Relaxed point defects in MgIn2P4S12 (P2)

Each is one defect in a periodic cell, named by the atoms that it adds and removes. Nearby atoms may have rearranged, and its site needn't be the most stable one. Unless it was free, the lattice is the bulk crystal's, which may come from another functional.

One interstitial S atom (In6Mg3P12S37, charge +2), loosely relaxed in r2SCAN+rVV10:
58
Lattice="8.0347 0 -6.5679 0 10.5349 0 10.1914 0 6.5662" pbc="T T T"
Mg 8.049 7.099 -6.541
P 7.996 0.095 -5.416
S 6.012 0.055 -4.88
S 6.046 3.563 -4.891
S 9.113 5.377 -4.92
S 6.088 6.965 -4.875
S 8.951 8.91 -4.88
S 9.005 1.712 -4.836
S 10.634 4.929 -2.069
S 11.051 1.461 -1.766
S 7.761 3.664 -1.758
S 7.935 0.16 -1.716
S 4.908 1.635 -1.685
S 14.287 3.616 -1.727
S 7.953 7.131 -1.718
S 4.937 5.355 -1.571
S 2.006 7.107 -1.579
S 5.03 8.861 -1.609
S 14.076 10.499 -1.557
S 14.086 6.901 -1.488
S 11.242 8.627 -1.452
P 8.739 5.324 -1.287
P 6.013 0.062 -1.116
P 2.972 5.373 -1.087
P 12.043 10.507 -1.078
P 15.197 5.251 -1.015
S 11.569 4.487 -0.208
In 9.074 9.101 -0.085
In 5.87 3.339 0
In 0.169 3.469 0.008
Mg 6.007 7.096 0.041
In 3.012 9.071 0.03
In 14.922 1.887 0.063
In 15.135 8.754 0.09
Mg 12.179 6.953 0.393
P 8.996 5.382 0.935
P 6.025 0.063 1.112
S 10.198 3.661 1.065
P 3.057 5.343 1.117
P 12.093 0.012 1.156
P 15.214 5.282 1.215
S 7.123 5.236 1.635
S 9.933 7.031 1.61
S 7.06 8.888 1.602
S 4.121 0.058 1.745
S 7.018 1.714 1.668
S 12.999 1.731 1.704
S 3.938 3.65 1.705
S 3.983 7.074 1.66
S 13.139 8.858 1.769
S 10.186 10.517 1.768
S 13.398 5.287 1.981
S 12.043 0.16 4.916
S 12.253 3.691 4.867
S 9.106 1.727 4.966
S 9.124 5.364 5.009
S 9.155 8.864 4.985
P 10.146 0.045 5.503

One interstitial S atom (In6Mg3P12S37, charge +4), loosely relaxed in r2SCAN+rVV10:
58
Lattice="8.0347 0 -6.5679 0 10.5349 0 10.1914 0 6.5662" pbc="T T T"
P 7.973 0.088 -5.441
S 9.103 5.365 -4.935
S 8.891 8.887 -4.914
S 8.937 1.711 -4.806
S 7.95 0.014 -1.706
S 4.995 1.642 -1.747
S 8 3.588 -1.723
S 14.155 3.664 -1.718
S 8.173 7.037 -1.702
S 14.012 0.129 -1.597
S 4.984 5.325 -1.609
S 14.115 7.005 -1.63
S 2.036 7.084 -1.614
S 5.039 8.838 -1.624
S 11.106 8.995 -1.622
S 10.942 1.803 -1.474
S 10.999 5.086 -1.532
P 8.912 5.237 -1.174
P 6.02 0.034 -1.126
P 15.154 5.31 -1.098
P 3.004 5.353 -1.102
P 12.077 0.105 -0.961
S 11.584 3.413 -0.062
In 15.068 1.956 0.038
In 5.879 3.325 -0.02
In 0.233 3.484 0.004
Mg 6.01 7.072 0.008
In 15.161 8.779 0.028
In 3.004 9.017 0.023
Mg 12.13 7.015 0.064
In 9.001 9.046 0.055
P 9.04 5.352 1.013
P 5.986 0.066 1.107
P 3.057 5.326 1.112
P 15.116 5.327 1.113
P 12.049 0.034 1.24
S 10.073 3.535 1.441
S 16.15 0.074 1.626
S 10.061 7 1.598
S 6.979 8.864 1.647
S 4.069 0.103 1.701
S 7.011 1.699 1.658
S 12.96 1.81 1.696
S 3.946 3.646 1.714
S 16.164 3.654 1.671
S 7.156 5.25 1.672
S 13.197 5.326 1.681
S 16.18 6.986 1.655
S 3.979 7.06 1.659
S 13.088 8.873 1.696
S 10.144 0.064 1.799
S 12.285 3.678 4.837
S 12.061 0.162 4.916
S 9.142 1.773 4.943
S 9.079 5.328 4.931
S 9.136 8.901 4.927
P 10.159 0.06 5.476
Mg 10.189 7.071 6.534

One interstitial S atom (In6Mg3P12S37, charge -2), loosely relaxed in r2SCAN+rVV10:
58
Lattice="8.0347 0 -6.5679 0 10.5349 0 10.1914 0 6.5662" pbc="T T T"
Mg 8.053 6.927 -6.368
P 8.106 10.403 -5.22
S 9.148 5.055 -5.021
S 9.12 8.656 -4.753
S 6.138 10.393 -4.714
S 9.045 1.473 -4.518
S 5.036 1.603 -1.753
S 8.135 3.643 -1.805
S 11.028 5.359 -1.764
S 7.989 0.052 -1.67
S 14.134 0.101 -1.699
S 11.153 1.651 -1.722
S 14.179 3.727 -1.747
S 8.077 7.046 -1.662
S 11.177 8.834 -1.67
S 5.034 5.331 -1.649
S 2.037 6.967 -1.589
S 14.143 7.081 -1.595
S 5.069 8.795 -1.612
S 1.904 0.123 -1.505
P 12.19 0.023 -1.168
P 3.034 5.227 -1.168
P 9.068 5.311 -1.23
P 15.163 5.37 -1.11
P 6.057 10.527 -1.14
In 6.064 3.359 -0.144
In 12.236 3.392 -0.113
Mg 6.069 7.017 0.008
Mg 12.152 7.026 -0.042
In 2.955 8.94 0.015
In 9.122 8.979 -0.043
In 15.265 8.988 -0.02
P 12.173 0.009 1.034
P 3.079 5.176 1.033
P 9.178 5.26 0.961
P 6.032 0.019 1.075
P 15.216 5.234 1.093
S 10.158 3.603 1.441
S 7.221 5.241 1.543
S 10.103 6.994 1.531
S 13.181 1.639 1.609
S 7.065 1.667 1.551
S 4.077 3.542 1.592
S 16.124 3.561 1.629
S 13.22 5.283 1.579
S 4.02 6.924 1.585
S 7.057 8.837 1.599
S 13.156 8.823 1.565
S 10.267 10.528 1.63
S 4.139 0.01 1.696
S 16.122 6.956 1.692
S 8.792 0.809 4.074
S 9.088 2.762 4.144
S 12.358 3.599 4.746
S 9.053 5.561 4.929
S 9.381 8.741 5.24
P 10.136 0.169 5.674
In 10.221 2.865 6.471

One interstitial S atom (In6Mg3P12S37, charge -4), loosely relaxed in r2SCAN+rVV10:
58
Lattice="8.0347 0 -6.5679 0 10.5349 0 10.1914 0 6.5662" pbc="T T T"
P 8.086 10.444 -5.48
S 6.139 0.045 -4.965
S 8.926 8.624 -4.982
S 9.225 1.341 -4.784
S 9.278 5.357 -4.804
S 5.575 3.653 -4.549
S 11.293 1.651 -1.857
S 7.993 3.849 -1.903
S 11.25 8.87 -1.762
S 14.195 0.05 -1.699
S 11.021 5.373 -1.658
S 8.023 0.213 -1.64
S 5.053 1.691 -1.626
S 2.33 3.569 -1.6
S 8.08 7.078 -1.634
S 5.179 8.866 -1.587
S 14.096 3.63 -1.528
S 5.087 5.444 -1.518
S 2.09 6.955 -1.521
S 14.013 7.018 -1.488
P 12.246 0.038 -1.214
P 6.099 0.081 -1.067
P 3.117 5.247 -1.02
P 9.067 5.34 -1.042
P 15.013 5.308 -0.932
In 9.141 9.008 -0.18
In 6.206 3.452 -0.024
Mg 18.197 6.786 0.018
Mg 12.008 7.077 0.043
In 15.232 8.899 -0.035
In 18.033 3.246 0.08
In 12.062 3.396 0.082
Mg 6.218 7.057 0.116
In 3.033 8.87 0.064
S 9.689 3.027 0.766
P 12.163 0.04 1.021
P 6.025 0.043 1.151
P 3.156 5.314 1.18
P 9.337 5.065 1.28
P 15.024 5.284 1.257
S 9.95 7.264 1.377
S 4.077 0.088 1.635
S 10.254 0.05 1.578
S 13.217 1.63 1.627
S 7.262 5.213 1.649
S 13.146 8.862 1.575
S 4.148 3.679 1.741
S 12.994 5.385 1.703
S 16.137 6.987 1.655
S 4.176 7.058 1.653
S 7.091 8.92 1.658
S 6.99 1.687 1.754
S 10.564 4.874 2.89
S 9.191 1.347 4.613
S 8.82 5.424 4.878
S 12.169 10.432 4.878
S 9.293 8.602 4.984
P 10.217 10.415 5.392

One interstitial S atom (In6Mg3P12S37, charge +3, atomic moments summing to 0.7 μB), loosely relaxed in r2SCAN+rVV10:
58
Lattice="8.0347 0 -6.5679 0 10.5349 0 10.1914 0 6.5662" pbc="T T T"
P 7.984 0.1 -5.435
S 9.105 5.379 -4.916
S 6.072 6.99 -4.909
S 8.921 8.906 -4.909
S 8.972 1.719 -4.824
S 11.112 1.547 -1.899
S 7.949 0.108 -1.73
S 4.962 1.655 -1.715
S 7.973 3.621 -1.704
S 2.08 3.68 -1.7
S 14.118 3.669 -1.666
S 8.099 7.059 -1.686
S 4.973 5.333 -1.581
S 14.143 6.976 -1.592
S 2.032 7.087 -1.606
S 11.18 8.746 -1.579
S 5.05 8.856 -1.633
S 14.092 10.525 -1.607
S 10.943 5.13 -1.471
P 12.075 0.014 -1.145
P 6.029 0.058 -1.133
P 8.853 5.277 -1.122
P 15.159 5.287 -1.054
P 2.995 5.354 -1.083
In 9.052 9.076 -0.051
In 14.994 1.917 0.016
In 5.884 3.337 0.003
In 0.189 3.49 0.029
S 11.461 3.623 0.022
Mg 6.003 7.097 0.028
In 3.002 9.043 -0.004
Mg 12.146 6.997 0.122
In 15.148 8.774 0.077
P 12.059 0.049 1.091
P 6.012 0.06 1.099
P 3.054 5.338 1.13
P 8.978 5.391 1.075
P 15.157 5.337 1.162
S 9.932 3.546 1.431
S 10.036 7.001 1.642
S 7.042 8.878 1.607
S 4.098 0.057 1.705
S 10.155 0.088 1.685
S 16.177 0.083 1.653
S 6.998 1.708 1.681
S 12.981 1.773 1.652
S 16.166 3.624 1.678
S 3.944 3.662 1.737
S 7.082 5.289 1.705
S 3.969 7.08 1.658
S 13.064 8.885 1.681
S 13.287 5.421 1.812
S 12.051 0.173 4.899
S 9.13 1.765 4.952
S 9.086 5.304 4.959
S 9.155 8.887 4.952
P 10.154 0.057 5.481
Mg 10.203 7.078 6.542

One interstitial S atom (In6Mg3P12S37, charge +1, atomic moments summing to 0.7 μB), relaxed in r2SCAN+rVV10:
58
Lattice="8.0347 0 -6.5679 0 10.5349 0 10.1914 0 6.5662" pbc="T T T"
Mg 8.049 7.109 -6.547
P 8.011 0.083 -5.421
S 9.119 5.368 -4.922
S 6.09 7.028 -4.896
S 8.992 8.9 -4.901
S 6.067 0.036 -4.827
S 9.033 1.701 -4.849
S 6.104 3.649 -4.842
S 10.648 4.933 -2.058
S 11.025 1.43 -1.77
S 14.249 3.729 -1.8
S 7.933 0.158 -1.715
S 4.903 1.628 -1.684
S 7.789 3.631 -1.732
S 2.065 3.666 -1.681
S 7.932 7.097 -1.72
S 4.937 5.342 -1.569
S 2.012 7.083 -1.589
S 5.045 8.849 -1.615
S 14.019 10.456 -1.608
S 14.122 6.976 -1.466
S 11.211 8.6 -1.446
P 8.748 5.306 -1.279
P 6.016 0.057 -1.119
P 2.968 5.354 -1.086
P 12.026 10.48 -1.07
P 15.194 5.292 -1.031
S 11.587 4.463 -0.194
In 9.062 9.079 -0.09
In 5.872 3.33 0
In 0.128 3.447 0.003
Mg 6.002 7.083 0.038
In 3.022 9.072 0.025
In 14.852 1.929 0.072
In 15.134 8.838 0.108
Mg 12.2 6.959 0.384
P 9.007 5.373 0.939
P 6.021 0.057 1.111
S 10.199 3.65 1.077
P 3.058 5.335 1.117
P 12.046 0.014 1.175
P 15.255 5.315 1.207
S 7.126 5.234 1.627
S 9.944 7.011 1.618
S 7.034 8.872 1.602
S 4.122 0.078 1.741
S 7.026 1.704 1.666
S 3.943 3.641 1.705
S 3.999 7.056 1.659
S 12.874 1.725 1.786
S 13.11 8.869 1.785
S 10.131 10.481 1.763
S 13.429 5.309 1.969
S 12.071 0.133 4.908
S 9.16 1.721 4.914
S 9.132 5.382 5.005
S 9.166 8.878 4.981
P 10.167 0.054 5.487

One interstitial S atom (In6Mg3P12S37, charge -1, atomic moments summing to 0.6 μB), loosely relaxed in r2SCAN+rVV10:
58
Lattice="8.0347 0 -6.5679 0 10.5349 0 10.1914 0 6.5662" pbc="T T T"
Mg 8.052 6.947 -6.405
P 8.105 10.404 -5.2
S 9.134 5.064 -5.031
S 9.112 8.657 -4.763
S 6.137 10.423 -4.709
S 9.069 1.476 -4.513
S 5.03 1.589 -1.773
S 8.146 3.614 -1.785
S 14.163 3.767 -1.787
S 7.989 0.033 -1.685
S 14.137 0.049 -1.689
S 11.2 1.665 -1.731
S 5.017 5.318 -1.666
S 11.043 5.323 -1.719
S 8.094 7.01 -1.658
S 11.191 8.846 -1.678
S 2.026 6.96 -1.606
S 14.123 7.11 -1.579
S 5.07 8.778 -1.622
S 1.908 0.121 -1.513
P 12.205 0.027 -1.159
P 3.024 5.226 -1.172
P 9.077 5.275 -1.195
P 6.055 10.517 -1.157
P 15.157 5.405 -1.139
In 6.048 3.348 -0.165
In 12.243 3.374 -0.076
In 9.11 8.944 -0.072
In 0.156 2.898 -0.016
Mg 6.069 7.004 0.009
Mg 12.135 7.025 -0.022
In 2.973 8.927 0.009
In 15.258 8.958 0.034
P 3.076 5.17 1.031
P 9.161 5.256 1.002
P 6.03 0.009 1.059
P 12.181 0.009 1.051
P 15.233 5.226 1.062
S 7.049 1.67 1.521
S 10.15 3.598 1.497
S 10.25 0.013 1.562
S 13.191 1.632 1.64
S 4.062 3.532 1.585
S 16.136 3.539 1.567
S 7.199 5.231 1.559
S 13.238 5.261 1.57
S 4.003 6.918 1.587
S 10.09 6.998 1.552
S 7.06 8.833 1.592
S 13.135 8.819 1.606
S 16.139 6.943 1.686
S 4.137 10.533 1.684
S 8.829 0.927 3.958
S 8.969 2.818 4.226
S 12.359 3.571 4.757
S 9.039 5.611 4.882
S 9.36 8.808 5.228
P 10.174 0.188 5.727

One interstitial S atom (In6Mg3P12S37, charge -3, atomic moments summing to 0.7 μB), loosely relaxed in r2SCAN+rVV10:
58
Lattice="8.0347 0 -6.5679 0 10.5349 0 10.1914 0 6.5662" pbc="T T T"
Mg 8.01 6.903 -6.526
P 8.039 10.501 -5.458
S 6.107 0.031 -4.912
S 9.221 5.336 -4.851
S 8.965 8.732 -4.942
S 9.088 1.526 -4.847
S 5.83 3.609 -4.759
S 11.291 1.625 -1.865
S 7.972 3.85 -1.904
S 14.191 0.036 -1.677
S 11.027 5.35 -1.654
S 11.264 8.839 -1.734
S 8.025 0.204 -1.621
S 5.057 1.691 -1.625
S 2.262 3.561 -1.583
S 14.115 3.62 -1.564
S 5.046 5.387 -1.559
S 8.085 7.07 -1.635
S 5.167 8.861 -1.597
S 2.063 6.971 -1.54
S 14.062 7.005 -1.498
P 12.24 0.017 -1.196
P 6.096 0.077 -1.065
P 3.083 5.257 -1.031
P 9.063 5.33 -1.044
P 15.038 5.282 -0.959
In 9.139 8.989 -0.156
In 18.157 3.32 0.003
In 6.22 3.423 0.001
In 3.044 8.888 0.025
In 15.199 8.907 0
In 12.038 3.365 0.058
Mg 6.201 7.028 0.093
Mg 12.032 7.032 0.075
S 9.657 2.999 0.752
P 12.15 0.034 1.045
P 6.006 0.028 1.157
P 3.131 5.297 1.166
P 15.112 5.255 1.215
P 9.333 5.038 1.261
S 9.955 7.242 1.385
S 4.058 0.069 1.636
S 10.242 0.051 1.608
S 13.2 1.631 1.635
S 4.128 7.039 1.645
S 13.134 8.849 1.606
S 4.102 3.656 1.725
S 7.258 5.205 1.655
S 13.088 5.285 1.728
S 16.15 6.989 1.659
S 7.049 8.891 1.657
S 6.976 1.661 1.782
S 10.612 4.837 2.838
S 9.203 1.506 4.774
S 12.146 10.494 4.885
S 8.903 5.363 4.956
S 9.262 8.699 4.974
P 10.214 10.475 5.437

Mg in place of one P atom (In6Mg4P11S36, charge +1), relaxed in r2SCAN+rVV10:
57
Lattice="8.0347 0 -6.5679 0 10.5349 0 10.1914 0 6.5662" pbc="T T T"
Mg 8.14 6.957 -6.415
S 8.047 0.801 -5.488
S 9.143 4.926 -5.015
S 6.166 0.237 -4.872
S 9.133 8.317 -4.686
Mg 7.226 8.972 -3.433
S 8.033 0.08 -1.673
S 14.114 0.17 -1.705
S 5.092 1.704 -1.676
S 11.146 1.707 -1.698
S 8.144 3.66 -1.719
S 14.232 3.715 -1.743
S 5.017 5.298 -1.659
S 11.072 5.356 -1.677
S 5.154 8.877 -1.664
S 2.092 7.036 -1.559
S 14.222 7.121 -1.626
S 11.207 8.894 -1.608
S 8.113 7.063 -1.51
S 2.055 0.195 -1.344
P 6.068 0.082 -1.072
P 12.193 0.101 -1.117
P 3.036 5.262 -1.149
P 9.116 5.29 -1.128
P 15.157 5.371 -1.136
In 12.184 3.417 -0.051
In 15.224 9.111 -0.06
In 6.134 3.398 0.017
Mg 6.051 7.005 0.028
Mg 12.198 7.088 -0.008
In 9.188 8.997 0.079
In 2.86 8.877 0.297
P 6.079 0.031 1.146
P 12.183 0.107 1.113
P 3.101 5.103 1.051
P 9.189 5.288 1.082
P 15.209 5.298 1.073
S 16.167 7.066 1.549
S 4.056 3.446 1.599
S 10.127 3.626 1.631
S 16.201 3.656 1.593
S 7.219 5.301 1.626
S 13.248 5.325 1.61
S 4.076 6.823 1.628
S 10.155 7.02 1.614
S 7.066 8.828 1.614
S 13.218 8.928 1.612
S 10.271 0.078 1.721
S 7.157 1.637 1.657
S 13.177 1.745 1.675
S 4.174 0.004 1.755
S 9.267 1.676 4.634
S 12.269 3.655 4.727
S 9.098 5.45 4.888
S 9.382 8.958 5.168
P 10.278 0.215 5.579
In 10.106 3.447 6.279

Mg in place of one P atom (In6Mg4P11S36, charge +3), loosely relaxed in r2SCAN+rVV10:
57
Lattice="8.0347 0 -6.5679 0 10.5349 0 10.1914 0 6.5662" pbc="T T T"
S 8.669 9.252 -5.425
S 9.797 2.244 -5.175
S 8.94 5.65 -4.999
Mg 7.589 0.822 -4.294
S 8.217 3.631 -1.897
S 7.965 0.145 -1.775
S 14.253 3.496 -1.796
S 11.042 5.355 -1.809
S 14.218 6.924 -1.742
S 11.162 8.828 -1.67
S 14.124 10.516 -1.71
S 4.96 1.636 -1.6
S 11.133 1.551 -1.588
S 2.139 7.052 -1.612
S 8.115 7.053 -1.647
S 5.164 8.763 -1.605
S 4.993 5.222 -1.513
P 15.16 5.186 -1.222
P 9.082 5.311 -1.223
P 6.042 0.01 -1.124
P 2.995 5.253 -1.083
P 12.234 10.487 -1.073
S 17.279 1.31 -0.272
In 12.133 3.501 -0.317
In 6.352 3.263 -0.192
Mg 12.123 6.928 -0.161
In 15.146 8.854 -0.061
In 0.143 3.632 -0.025
Mg 6.124 6.966 0.036
In 3.124 8.925 -0.018
In 9.225 8.955 0.028
P 9.183 5.177 0.98
P 15.21 5.213 0.993
P 2.85 5.323 1.136
P 6.095 10.518 1.105
P 12.242 10.275 1.162
S 10.143 3.489 1.454
S 7.199 5.139 1.526
S 13.229 5.124 1.494
S 16.156 6.966 1.5
S 16.225 3.62 1.623
S 10.122 6.892 1.558
S 13.003 8.46 1.577
S 7.166 8.822 1.579
S 7.048 1.65 1.679
S 4.058 6.836 1.714
S 4.188 10.41 1.741
S 10.375 0.105 1.753
S 13.716 1.173 1.762
S 3.411 3.434 1.892
S 15.347 10.449 2.036
S 12.228 3.687 4.728
S 9.097 5.181 4.786
S 12.133 0.03 4.925
S 9.176 8.912 4.871
P 10.424 10.213 5.882
Mg 10.093 7.052 6.286

Mg in place of one P atom (In6Mg4P11S36, charge -1), relaxed in r2SCAN+rVV10:
57
Lattice="8.0347 0 -6.5679 0 10.5349 0 10.1914 0 6.5662" pbc="T T T"
In 8.143 3.33 -6.47
Mg 8.022 6.852 -6.417
P 8.024 10.462 -5.36
S 6.075 10.528 -4.879
S 9.046 1.545 -4.787
S 8.694 5.137 -4.844
S 8.95 8.726 -4.801
Mg 10.934 5.535 -4.216
S 5.121 1.628 -1.81
S 14.103 3.659 -1.786
S 8.031 0.036 -1.733
S 14.121 0.065 -1.662
S 8.219 3.559 -1.739
S 5.036 5.25 -1.69
S 11.025 5.323 -1.674
S 14.191 7.021 -1.652
S 11.167 1.67 -1.632
S 8.057 7 -1.628
S 5.101 8.824 -1.574
S 11.187 8.864 -1.628
S 2.032 10.317 -1.527
P 6.103 0.016 -1.151
P 9.023 5.274 -1.158
P 12.204 0.036 -1.092
P 15.126 5.266 -1.145
S 2.241 6.71 -1.077
P 3.18 4.861 -0.878
In 6.137 3.371 -0.174
Mg 12.161 7.056 -0.039
In 15.209 8.921 -0.019
In 9.098 9.019 -0.027
In 12.259 3.297 0.067
Mg 6.001 7.039 0.081
In 3.141 8.86 0.351
S 3.739 3.803 0.876
P 9.148 5.262 1.042
P 6.096 0.137 1.075
P 15.139 5.201 1.059
P 12.137 10.532 1.139
S 10.089 7.012 1.543
S 4.186 0.341 1.631
S 7.148 1.772 1.574
S 15.933 3.466 1.562
S 10.092 3.601 1.604
S 7.184 5.284 1.578
S 13.145 5.278 1.558
S 16.027 6.957 1.618
S 13.117 8.796 1.618
S 7.119 8.967 1.625
S 10.223 0.038 1.704
S 13.199 1.587 1.738
S 4.329 7.317 1.856
S 12.16 3.572 4.741
S 9.052 5.232 4.918
S 9.317 1.559 4.961
S 9.286 8.72 5.032
P 10.297 10.441 5.554

Mg in place of one P atom (In6Mg4P11S36, charge -3), loosely relaxed in r2SCAN+rVV10:
57
Lattice="8.0347 0 -6.5679 0 10.5349 0 10.1914 0 6.5662" pbc="T T T"
Mg 8.064 6.926 -6.512
In 8.239 3.385 -6.428
P 8.025 10.501 -5.368
S 6.068 0.028 -4.887
S 8.696 5.244 -4.865
S 8.948 8.757 -4.858
S 9.066 1.558 -4.759
S 5.125 1.601 -1.775
S 14.16 3.674 -1.768
S 8.037 10.523 -1.771
S 14.102 0.075 -1.702
S 11.133 1.65 -1.679
S 10.989 5.281 -1.718
S 5.132 8.775 -1.667
S 11.19 8.853 -1.67
S 8.063 3.574 -1.618
S 2.019 3.651 -1.635
S 8.07 6.983 -1.605
S 14.19 7.041 -1.65
S 2.001 -0.001 -1.542
S 4.944 5.214 -1.499
S 2.089 6.976 -1.483
P 6.108 10.499 -1.184
P 12.18 0.039 -1.135
P 9.002 5.231 -1.133
P 15.15 5.29 -1.134
P 2.984 5.214 -0.69
Mg 12.149 7.028 -0.098
In 9.097 8.971 -0.056
In 12.198 3.368 -0.042
In 15.203 8.957 -0.029
In 5.79 3.318 0.127
Mg 5.999 6.944 0.081
In 3.104 8.768 0.143
P 6.125 0.018 1.037
P 12.134 0.022 1.09
P 15.157 5.243 1.065
P 9.162 5.272 1.066
S 7.28 1.572 1.503
S 13.16 5.308 1.54
S 10.158 7.017 1.52
S 4.21 0.148 1.554
S 10.22 0.058 1.649
S 15.954 3.523 1.592
S 10.148 3.623 1.626
S 16.049 7.008 1.6
S 7.128 8.823 1.569
S 13.109 8.824 1.583
S 13.183 1.633 1.651
S 7.247 5.28 1.683
S 4.231 7.258 1.743
Mg 3.022 5.244 1.929
S 4.261 3.3 1.965
S 9.059 5.292 4.908
S 9.249 1.657 5.02
S 9.265 8.829 5
P 10.273 0.018 5.547

Mg in place of one P atom (In6Mg4P11S36, charge +2, atomic moments summing to 0.6 μB), relaxed in r2SCAN+rVV10:
57
Lattice="8.0347 0 -6.5679 0 10.5349 0 10.1914 0 6.5662" pbc="T T T"
S 8.031 0.487 -5.39
S 9.134 5.129 -5.027
S 6.141 0.041 -4.812
S 9.083 8.602 -4.848
Mg 7.149 8.678 -3.315
S 14.085 0.156 -1.723
S 5.105 1.702 -1.683
S 11.122 1.697 -1.687
S 8.133 3.644 -1.725
S 14.236 3.69 -1.745
S 11.079 5.327 -1.664
S 8.025 10.518 -1.722
S 5.04 5.319 -1.642
S 2.11 7.065 -1.616
S 14.176 7.094 -1.635
S 5.134 8.866 -1.623
S 11.179 8.886 -1.584
S 8.153 7.06 -1.478
S 2.016 0.244 -1.345
P 3.06 5.302 -1.151
P 15.141 5.358 -1.159
P 6.087 0.086 -1.074
P 12.171 0.094 -1.108
P 9.125 5.25 -1.118
In 15.168 9.076 -0.106
In 6.127 3.392 0.034
In 12.184 3.383 -0.038
Mg 0.077 7.073 0.005
Mg 12.181 7.067 0.015
Mg 6.095 7.003 0.078
In 3.014 8.883 0.146
In 9.211 9.033 0.145
P 6.09 0.041 1.149
P 12.196 0.103 1.126
P 3.1 5.189 1.055
P 9.194 5.27 1.095
P 15.25 5.262 1.053
S 16.194 7.06 1.493
S 4.021 3.521 1.618
S 16.274 3.629 1.556
S 7.221 5.282 1.642
S 13.304 5.292 1.621
S 4.055 6.916 1.638
S 10.157 7.006 1.63
S 7.077 8.844 1.642
S 13.206 8.906 1.619
S 4.169 0.021 1.715
S 7.157 1.648 1.67
S 13.229 1.726 1.668
S 10.139 3.617 1.658
S 10.292 0.118 1.768
S 12.302 3.67 4.757
S 9.074 5.495 4.816
S 9.195 1.719 4.852
S 9.324 8.983 5.05
P 10.251 0.182 5.597
In 10.15 3.631 6.23

Mg in place of one P atom (In6Mg4P11S36, charge +4, atomic moments summing to 0.6 μB), loosely relaxed in r2SCAN+rVV10:
57
Lattice="8.0347 0 -6.5679 0 10.5349 0 10.1914 0 6.5662" pbc="T T T"
S 8.912 9.073 -5.27
S 9.026 5.61 -4.984
S 6.041 3.745 -4.819
Mg 8.85 0.761 -3.903
S 8.142 3.6 -1.936
S 11.024 5.304 -1.861
S 5.195 8.818 -1.801
S 11.091 1.542 -1.706
S 14.237 3.46 -1.699
S 14.2 6.913 -1.745
S 8.096 6.997 -1.738
S 2.09 7.059 -1.691
S 11.121 8.767 -1.737
S 14.061 10.508 -1.706
S 8.044 0.19 -1.606
S 4.968 1.645 -1.629
S 4.948 5.21 -1.643
P 9.062 5.252 -1.283
P 6.05 0.024 -1.171
P 15.13 5.183 -1.168
P 2.965 5.264 -1.179
P 12.144 10.453 -1.162
In 12.093 3.5 -0.292
In 6.281 3.257 -0.154
Mg 12.109 6.896 -0.183
Mg 6.102 6.925 -0.101
In 3.183 8.876 -0.145
In 9.135 8.823 -0.038
In 15.02 8.853 0.004
In 0.108 3.645 0.07
S 17.496 1.191 0.458
P 9.156 5.134 0.926
P 15.187 5.277 1.041
P 2.925 5.364 1.043
P 12.024 10.261 1.075
P 6.09 10.47 1.068
S 2.07 2.305 1.234
S 10.1 3.431 1.408
S 7.176 5.13 1.489
S 13.205 5.193 1.529
S 10.099 6.839 1.518
S 16.146 7.05 1.513
S 7.09 8.731 1.523
S 4.116 6.884 1.602
S 12.934 8.531 1.581
S 10.167 0.007 1.672
S 15.098 0.555 1.735
S 7.031 1.591 1.682
S 4.184 10.333 1.673
S 13.232 1.299 1.839
S 3.674 3.532 1.765
S 12.125 3.71 4.697
S 9.066 5.126 4.823
S 12.029 0.074 5.014
S 9.134 9.023 5.093
P 10.48 10.142 6.17
Mg 10.077 6.999 6.286

Mg in place of one P atom (In6Mg4P11S36, charge -2, atomic moments summing to 0.6 μB), relaxed in r2SCAN+rVV10:
57
Lattice="8.0347 0 -6.5679 0 10.5349 0 10.1914 0 6.5662" pbc="T T T"
Mg 8.052 6.927 -6.497
In 8.154 3.386 -6.447
P 8.023 10.503 -5.372
S 6.071 0.022 -4.881
S 8.693 5.225 -4.868
S 8.963 8.767 -4.853
S 9.022 1.584 -4.753
Mg 11.028 5.231 -4.578
S 8.031 0.005 -1.756
S 14.143 3.669 -1.782
S 14.101 0.079 -1.698
S 5.109 1.623 -1.739
S 11.126 1.651 -1.662
S 8.093 3.582 -1.66
S 10.996 5.286 -1.724
S 14.183 7.042 -1.667
S 5.119 8.801 -1.657
S 11.187 8.853 -1.669
S 2.032 3.61 -1.598
S 8.074 6.998 -1.62
S 4.942 5.205 -1.491
S 2.089 6.929 -1.459
S 1.997 10.523 -1.549
P 15.136 5.295 -1.153
P 6.106 10.52 -1.168
P 12.181 0.036 -1.128
P 9.012 5.253 -1.146
P 2.989 5.179 -0.688
Mg 12.152 7.037 -0.091
In 5.967 3.346 0.049
In 12.197 3.348 -0.015
Mg 6.008 6.979 0.042
In 9.104 8.983 -0.047
In 15.203 8.962 -0.032
In 3.078 8.783 0.122
P 6.132 0.031 1.056
P 12.135 0.015 1.1
P 15.141 5.235 1.051
P 9.171 5.272 1.056
S 7.291 1.581 1.533
S 13.148 5.3 1.536
S 10.148 7.015 1.526
S 4.206 0.152 1.601
S 15.939 3.51 1.572
S 10.125 3.613 1.625
S 16.038 6.992 1.595
S 7.114 8.831 1.578
S 13.115 8.816 1.585
S 10.221 0.049 1.664
S 13.182 1.625 1.672
S 7.24 5.308 1.652
S 4.222 7.233 1.705
S 4.378 3.313 1.966
S 9.053 5.285 4.902
S 9.243 1.64 4.988
S 9.268 8.812 4.997
P 10.264 0.007 5.541
